Relaxed crystal structures

Pt4B3 (C2/c), relaxed in r2SCAN:
{"group": "C2/c", "cell": {"a": 9.615, "b": 5.444, "c": 6.739, "beta": 90.71}, "sites": [["Pt", "8f", 0.0224, 0.2489, 0.034], ["Pt", "8f", 0.221, 0.394, 0.7111], ["B", "4e", 0, 0.5568, 0.25], ["B", "8f", 0.1621, 0.0482, 0.5516]]}

VAuB (Cmcm), relaxed in r2SCAN:
{"group": "Cmcm", "cell": {"a": 3.201, "b": 14.73, "c": 3.025}, "sites": [["V", "4c", 0, 0.4284, 0.25], ["Au", "4c", 0, 0.1886, 0.25], ["B", "4c", 0, 0.0297, 0.25]]}

Ti2AuB3 (P-3m1), relaxed in r2SCAN:
{"group": "P-3m1", "cell": {"a": 3.029, "c": 16.269}, "sites": [["Ti", "2c", 0, 0, 0.0995], ["Ti", "2c", 0, 0, 0.2938], ["Au", "2d", "1/3", "2/3", 0.4259], ["B", "2d", "1/3", "2/3", -0.0003], ["B", "2d", "1/3", "2/3", 0.1981], ["B", "2d", "1/3", "2/3", 0.8005]]}

Ti8NiIn3B12 (P-3), relaxed in r2SCAN:
{"group": "P-3", "cell": {"a": 6.061, "c": 16.639}, "sites": [["Ti", "2c", 0, 0, 0.0976], ["Ti", "6g", 0.5004, 0.4998, 0.0974], ["Ti", "2c", 0, 0, 0.2854], ["Ti", "6g", 0.4984, 0.5052, 0.2873], ["Ni", "2d", "1/3", "2/3", 0.426], ["In", "6g", 0.813, 0.1509, 0.4271], ["B", "2d", "1/3", "2/3", -0.0001], ["B", "6g", 0.8333, 0.1666, -0.0001], ["B", "2d", "1/3", "2/3", 0.1937], ["B", "6g", 0.833, 0.1667, 0.1942], ["B", "2d", "1/3", "2/3", 0.8041], ["B", "6g", 0.8335, 0.1669, 0.8055]]}

Hf2AuB3 (P-3m1), relaxed in r2SCAN:
{"group": "P-3m1", "cell": {"a": 3.152, "c": 17.054}, "sites": [["Hf", "2c", 0, 0, 0.1021], ["Hf", "2c", 0, 0, 0.3032], ["Au", "2d", "1/3", "2/3", 0.4321], ["B", "2d", "1/3", "2/3", -0.0003], ["B", "2d", "1/3", "2/3", 0.2035], ["B", "2d", "1/3", "2/3", 0.7951]]}

V3AuB5 (P-3m1), relaxed in r2SCAN:
{"group": "P-3m1", "cell": {"a": 2.987, "c": 21.487}, "sites": [["V", "2c", 0, 0, 0.07], ["V", "2c", 0, 0, 0.2103], ["V", "2c", 0, 0, 0.3454], ["Au", "2d", "1/3", "2/3", 0.4447], ["B", "2d", "1/3", "2/3", -0.0001], ["B", "2d", "1/3", "2/3", 0.1408], ["B", "2d", "1/3", "2/3", 0.8594], ["B", "2d", "1/3", "2/3", 0.2819], ["B", "2d", "1/3", "2/3", 0.718]]}

ScHf8Sn3B12 (P-3m1), relaxed in r2SCAN:
{"group": "P-3m1", "cell": {"a": 6.307, "c": 18.286}, "sites": [["Hf", "2c", 0, 0, 0.0956], ["Hf", "6i", 0.5001, 0.4999, 0.0956], ["Hf", "2c", 0, 0, 0.2836], ["Hf", "6i", 0.499, 0.501, 0.2816], ["Sc", "2d", "1/3", "2/3", 0.4486], ["Sn", "6i", 0.8315, 0.1685, 0.4154], ["B", "2d", "1/3", "2/3", -0.0002], ["B", "6i", 0.8333, 0.1667, -0.0002], ["B", "2d", "1/3", "2/3", 0.1901], ["B", "6i", 0.8334, 0.1666, 0.1902], ["B", "2d", "1/3", "2/3", 0.809], ["B", "6i", 0.8336, 0.1664, 0.8091]]}

ScHf4Mo4Sn3B12 (P-3m1), relaxed in PBEsol:
{"group": "P-3m1", "cell": {"a": 6.24, "c": 17.088}, "sites": [["Hf", "2c", 0, 0, 0.1013], ["Hf", "6i", 0.4998, 0.5002, 0.1017], ["Mo", "2c", 0, 0, 0.2881], ["Mo", "6i", 0.4996, 0.5004, 0.2852], ["Sc", "2d", "1/3", "2/3", 0.4371], ["Sn", "6i", 0.8292, 0.1708, 0.4171], ["B", "2d", "1/3", "2/3", 0], ["B", "6i", 0.8333, 0.1667, 0.0002], ["B", "2d", "1/3", "2/3", 0.2025], ["B", "6i", 0.8336, 0.1664, 0.2025], ["B", "2d", "1/3", "2/3", 0.7976], ["B", "6i", 0.834, 0.166, 0.7976]]}

ScHf8Mo4Sn3B20 (P-3m1), relaxed in r2SCAN:
{"group": "P-3m1", "cell": {"a": 6.267, "c": 24.267}, "sites": [["Hf", "2c", 0, 0, 0.0716], ["Hf", "6i", 0.5, 0.5, 0.0716], ["Hf", "2c", 0, 0, 0.2157], ["Hf", "6i", 0.4998, 0.5002, 0.216], ["Mo", "2c", 0, 0, 0.3476], ["Mo", "6i", 0.4996, 0.5004, 0.3457], ["Sc", "2d", "1/3", "2/3", 0.4565], ["Sn", "6i", 0.829, 0.171, 0.4393], ["B", "2d", "1/3", "2/3", 0], ["B", "6i", 0.8333, 0.1667, 0], ["B", "2d", "1/3", "2/3", 0.1436], ["B", "6i", 0.8333, 0.1667, 0.1437], ["B", "2d", "1/3", "2/3", 0.8564], ["B", "6i", 0.8333, 0.1667, 0.8564], ["B", "2d", "1/3", "2/3", 0.2874], ["B", "6i", 0.8335, 0.1665, 0.2874], ["B", "2d", "1/3", "2/3", 0.7125], ["B", "6i", 0.834, 0.166, 0.7126]]}

CaHf4Mo4Sn3B12 (P-3m1), relaxed in PBEsol:
{"group": "P-3m1", "cell": {"a": 6.222, "c": 18.131}, "sites": [["Hf", "2c", 0, 0, 0.0957], ["Hf", "6i", 0.4998, 0.5002, 0.096], ["Mo", "2c", 0, 0, 0.2695], ["Mo", "6i", 0.502, 0.498, 0.2699], ["Ca", "2d", "1/3", "2/3", 0.4486], ["Sn", "6i", 0.8338, 0.1662, 0.3955], ["B", "2d", "1/3", "2/3", 0.0001], ["B", "6i", 0.8333, 0.1667, 0.0001], ["B", "2d", "1/3", "2/3", 0.1929], ["B", "6i", 0.8331, 0.1669, 0.1909], ["B", "2d", "1/3", "2/3", 0.8091], ["B", "6i", 0.8333, 0.1667, 0.8086]]}

CaTi4Mo4Sn3B12 (P-3m1), relaxed in PBEsol:
{"group": "P-3m1", "cell": {"a": 6.086, "c": 17.817}, "sites": [["Ti", "2c", 0, 0, 0.0894], ["Ti", "6i", 0.4999, 0.5001, 0.0897], ["Mo", "2c", 0, 0, 0.2605], ["Mo", "6i", 0.5016, 0.4984, 0.2614], ["Ca", "2d", "1/3", "2/3", 0.4496], ["Sn", "6i", 0.8343, 0.1657, 0.3901], ["B", "2d", "1/3", "2/3", 0.0001], ["B", "6i", 0.8333, 0.1667, 0.0002], ["B", "2d", "1/3", "2/3", 0.1802], ["B", "6i", 0.833, 0.167, 0.1783], ["B", "2d", "1/3", "2/3", 0.8217], ["B", "6i", 0.8332, 0.1668, 0.8214]]}

CaZr8Mo4Sn3B20 (P-3m1), relaxed in r2SCAN:
{"group": "P-3m1", "cell": {"a": 6.3, "c": 25.616}, "sites": [["Zr", "2c", 0, 0, 0.0694], ["Zr", "6i", 0.5, 0.5, 0.0695], ["Zr", "2c", 0, 0, 0.209], ["Zr", "6i", 0.4998, 0.5002, 0.2092], ["Mo", "2c", 0, 0, 0.3335], ["Mo", "6i", 0.5029, 0.4971, 0.3338], ["Ca", "2d", "1/3", "2/3", 0.4638], ["Sn", "6i", 0.8337, 0.1663, 0.4228], ["B", "2d", "1/3", "2/3", 0], ["B", "6i", 0.8333, 0.1667, 0], ["B", "2d", "1/3", "2/3", 0.1392], ["B", "6i", 0.8333, 0.1667, 0.1393], ["B", "2d", "1/3", "2/3", 0.8608], ["B", "6i", 0.8333, 0.1667, 0.8608], ["B", "2d", "1/3", "2/3", 0.2801], ["B", "6i", 0.833, 0.167, 0.2783], ["B", "2d", "1/3", "2/3", 0.7217], ["B", "6i", 0.8333, 0.1667, 0.7211]]}

CaZr8Mo4Sn3B20 (R-3m), relaxed in r2SCAN:
{"group": "R-3m", "cell": {"a": 6.301, "c": 76.482}, "sites": [["Zr", "6c", 0, 0, 0.0233], ["Zr", "18h", 0.5, 0.5, 0.0233], ["Zr", "6c", 0, 0, 0.07], ["Zr", "18h", 0.5002, 0.4998, 0.0701], ["Mo", "6c", 0, 0, 0.1115], ["Mo", "18h", 0.5027, 0.4973, 0.8881], ["Ca", "6c", 0, 0, 0.1785], ["Sn", "18h", 0.8348, 0.1652, 0.8584], ["B", "6c", 0, 0, 0.3333], ["B", "18h", 0.8333, 0.1667, 0], ["B", "6c", 0, 0, 0.2867], ["B", "18h", 0.8333, 0.1667, 0.9533], ["B", "6c", 0, 0, 0.38], ["B", "18h", 0.8334, 0.1666, 0.0466], ["B", "6c", 0, 0, 0.2394], ["B", "18h", 0.8326, 0.1674, 0.9068], ["B", "6c", 0, 0, 0.4266], ["B", "18h", 0.833, 0.167, 0.0935]]}

CaZr8Mo4Sn3B20 (P-31m), relaxed in r2SCAN:
{"group": "P-31m", "cell": {"a": 6.288, "c": 26.445}, "sites": [["Zr", "2e", 0, 0, 0.0674], ["Zr", "6k", 0.5, 0, 0.0675], ["Zr", "2e", 0, 0, 0.2028], ["Zr", "6k", 0.5008, 0, 0.203], ["Mo", "2e", 0, 0, 0.3241], ["Mo", "6k", 0.5078, 0, 0.3237], ["Sn", "6k", 0.282, 0, 0.4119], ["Ca", "2d", "1/3", "2/3", 0.5], ["B", "2c", "1/3", "2/3", 0], ["B", "6i", 0.1667, 0.8333, 0], ["B", "4h", "1/3", "2/3", 0.1352], ["B", "12l", 0.1668, 0.8334, 0.1351], ["B", "4h", "1/3", "2/3", 0.271], ["B", "12l", 0.1701, 0.8369, 0.2703]]}
